Relaxed structures from a DFT study of the aqueous equilibrium [SnF2(H2O)4]²⁺ + F⁻ ⇌ [SnF3(H2O)3]⁺ + H2O

They can include metastable forms and fragments. Learned potentials proposed many of the starting structures.

A dissolved species (3 F, 6 H, 3 O and 1 Sn atoms, charge +1, singlet), relaxed in B3LYP-D4 in a continuum of water:
13
pbc="F F F"
Sn -0.121 -0.521 0.086
F -1.891 0.257 0.391
F -0.711 -2.362 0.397
F 1.722 -1.022 -0.338
O -0.586 -0.613 -2.009
O 0.576 1.516 -0.075
O 0.412 -0.337 2.16
H -0.174 -0.767 2.812
H -0.081 2.199 -0.307
H 0.159 -0.59 -2.64
H 1.369 1.681 -0.621
H 0.595 0.564 2.491
H -1.27 -0.004 -2.347

A dissolved species (3 F, 8 H, 4 O and 1 Sn atoms, charge +1, singlet), relaxed in B3LYP-D4 in a continuum of water:
16
pbc="F F F"
Sn 0.38 0.099 0.161
F -0.405 1.867 0.445
F 2.167 0.577 0.927
F 0.844 -1.755 -0.251
O 1.596 0.928 -1.527
O 0.304 -0.441 2.333
O -0.773 -0.013 -1.788
O -1.688 -0.634 0.737
H 1.485 0.517 -2.403
H 2.55 0.941 -1.33
H 1.009 -0.014 2.853
H -0.537 -0.284 2.797
H -1.394 -0.758 -1.874
H -1.276 0.788 -2.024
H -2.431 -0.222 0.26
H -1.832 -1.596 0.684

A dissolved species (3 F, 6 H, 3 O and 1 Sn atoms, charge +1, singlet), relaxed in B3LYP-D4 in a continuum of water:
13
pbc="F F F"
Sn -0.229 -0.528 -0.007
F 1.321 -1.028 1.077
F -1.657 0.23 -1.107
F -1.056 -2.3 0.117
O -1.268 0.123 1.759
O 0.828 -1.105 -1.785
O 0.714 1.411 -0.185
H 1.346 1.664 0.514
H -0.741 0.262 2.57
H 0.683 -0.564 -2.586
H 1.792 -1.238 -1.705
H 0.132 2.18 -0.336
H -1.865 0.892 1.673

A dissolved species (3 F, 6 H, 3 O and 1 Sn atoms, charge +1, singlet), relaxed in B3LYP-D4 in a continuum of water:
13
pbc="F F F"
Sn 0.566 -0.093 0.066
F 2.447 -0.552 0.357
F 0.435 1.013 1.674
F 0.42 -1.116 -1.595
O -0.067 -1.815 1.184
O -1.504 0.437 -0.282
O 1.119 1.638 -1.074
H -0.452 -2.556 0.677
H -2.048 -0.201 -0.783
H 0.81 1.685 -1.999
H -0.646 -1.668 1.957
H -2.032 0.715 0.491
H 0.954 2.513 -0.673

A dissolved species (3 F, 6 H, 3 O and 1 Sn atoms, charge +1, singlet), relaxed in B3LYP-D4 in a continuum of water:
13
pbc="F F F"
Sn 0.524 -0.103 0.037
F 2.435 -0.427 0.31
F 0.324 1.019 1.628
F 0.405 -1.247 -1.545
O -0.039 -1.786 1.246
O -1.531 0.397 -0.384
O 0.961 1.593 -1.206
H -0.388 -2.579 0.795
H -2.037 -0.218 -0.949
H 0.263 2.272 -1.28
H -0.612 -1.621 2.02
H -2.104 0.637 0.37
H 1.8 2.064 -1.04

A dissolved species (3 F, 6 H, 3 O and 1 Sn atoms, charge +1, singlet), relaxed in B3LYP-D4 in a continuum of water:
13
pbc="F F F"
Sn 0.562 -0.088 0.072
F 2.444 -0.537 0.378
F 0.407 1.012 1.681
F 0.435 -1.106 -1.593
O -0.065 -1.806 1.201
O -1.506 0.44 -0.278
O 1.119 1.649 -1.059
H -0.413 -2.571 0.703
H -2.003 -0.121 -0.903
H 0.838 1.69 -1.993
H -0.673 -1.653 1.95
H -2.075 0.569 0.504
H 0.93 2.522 -0.664

A dissolved species with 12 outer waters (3 F, 30 H, 15 O and 1 Sn atoms, charge +1, singlet), relaxed in B3LYP-D4 in a continuum of water:
49
pbc="F F F"
Sn 1.358 0.871 -0.858
F 3.318 0.896 -1.113
F 1.526 1.835 0.881
F 1.179 -0.081 -2.619
O 1.48 -0.949 0.184
O -0.747 0.776 -0.752
O 1.142 2.728 -1.794
H 1.192 -1.779 -0.345
H -1.145 -0.14 -0.572
H 0.618 3.415 -1.244
H 0.877 -0.97 1.008
H -1.218 1.452 -0.165
H 0.721 2.727 -2.729
O -1.132 0.294 -4.074
H -1.913 0.276 -3.5
H -0.395 0.006 -3.497
O 0.067 2.754 -4.139
H -0.481 1.93 -4.191
H -0.558 3.491 -4.221
O 1.149 -5.397 0.142
H 0.36 -5.936 0.313
H 1.56 -5.285 1.014
O -0.384 1.56 2.791
H 0.446 1.77 2.315
H -0.174 1.502 3.757
O 1.498 -2.647 -3.553
H 1.462 -1.687 -3.368
H 0.877 -2.785 -4.285
O -1.858 2.557 0.801
H -1.509 2.277 1.684
H -2.824 2.598 0.874
O 0.087 -1.68 4.813
H -0.095 -1.606 3.848
H -0.677 -2.151 5.18
O 0.182 1.022 5.397
H 0.115 0.041 5.294
H -0.508 1.259 6.036
O -0.247 -1.055 2.124
H -0.407 -0.099 2.347
H -0.985 -1.32 1.539
O 0.535 -3.01 -1.034
H 0.84 -3.038 -1.975
H 0.759 -3.881 -0.619
O -1.669 -1.612 -0.259
H -2.521 -1.871 -0.641
H -0.99 -2.234 -0.623
O -0.269 4.417 -0.449
H -0.89 3.851 0.07
H 0.247 4.909 0.208
